Relaxed crystal structures

HgAs2O6 (P-31m), relaxed in PBE:
{"group": "P-31m", "cell": {"a": 4.943, "c": 5.111}, "sites": [["Hg", "1a", 0, 0, 0], ["As", "2d", "1/3", "2/3", 0.5], ["O", "6k", 0.3796, 0, 0.2961]]}

HgTiO3 (R3c), relaxed in PBE:
{"group": "R3c", "cell": {"a": 5.454, "c": 13.95}, "sites": [["Hg", "6a", 0, 0, 0.26], ["Ti", "6a", 0, 0, 0.014], ["O", "18b", 0.4129, -0.0028, 0.2481]]}

HgTiO3 (R-3c), relaxed in PBE:
{"group": "R-3c", "cell": {"a": 5.428, "c": 13.815}, "sites": [["Hg", "6a", 0, 0, 0.25], ["Ti", "6b", 0, 0, 0], ["O", "18e", 0.4168, 0, 0.25]]}

SrHgTi2O6 (Immm), relaxed in PBE:
{"group": "Immm", "cell": {"a": 7.905, "b": 7.831, "c": 7.709}, "sites": [["Sr", "2a", 0, 0, 0], ["Sr", "2b", 0, 0.5, 0.5], ["Hg", "2c", 0.5, 0.5, 0], ["Hg", "2d", 0.5, 0, 0.5], ["Ti", "8k", 0.25, 0.25, 0.25], ["O", "8l", 0, 0.2951, 0.2249], ["O", "8m", 0.2013, 0, 0.2771], ["O", "8n", 0.264, 0.2134, 0]]}

HgCoAlO4 (Imma), relaxed in PBE:
{"group": "Imma", "cell": {"a": 6.111, "b": 5.973, "c": 8.499}, "sites": [["Hg", "4e", 0, 0.25, 0.8828], ["Al", "4b", 0, 0, 0.5], ["Co", "4c", 0.25, 0.25, 0.25], ["O", "8h", 0, 0.4552, 0.2734], ["O", "8i", 0.2983, 0.25, 0.0198]]}

HgCo2O4 (Pmma), relaxed in PBE:
{"group": "Pmma", "cell": {"a": 13.646, "b": 2.818, "c": 4.898}, "sites": [["Hg", "2e", 0.25, 0, 0.5337], ["Co", "2a", 0, 0, 0], ["Co", "2d", 0, 0.5, 0.5], ["O", "4i", 0.0699, 0, 0.3352], ["O", "4j", 0.0691, 0.5, 0.8315]]}

HgMnO3 (R-3c), relaxed in PBE:
{"group": "R-3c", "cell": {"a": 5.35, "c": 13.193}, "sites": [["Hg", "6a", 0, 0, 0.25], ["Mn", "6b", 0, 0, 0], ["O", "18e", 0.4205, 0, 0.25]]}

HgNiMn2O6 (R-3), relaxed in PBE:
{"group": "R-3", "cell": {"a": 5.027, "c": 29.699}, "sites": [["Hg", "6c", 0, 0, 0.315], ["Ni", "6c", 0, 0, 0.1774], ["Mn", "6c", 0, 0, 0.0877], ["Mn", "6c", 0, 0, 0.4285], ["O", "18f", 0.6562, 0.724, 0.0551], ["O", "18f", 0.6826, 0.9873, 0.1268]]}

HgNiMnO4 (Imma), relaxed in PBE:
{"group": "Imma", "cell": {"a": 6.141, "b": 6.003, "c": 8.948}, "sites": [["Hg", "4e", 0, 0.25, 0.8662], ["Mn", "4b", 0, 0, 0.5], ["Ni", "4c", 0.25, 0.25, 0.25], ["O", "8h", 0, 0.4642, 0.2882], ["O", "8i", 0.297, 0.25, 0.01]]}
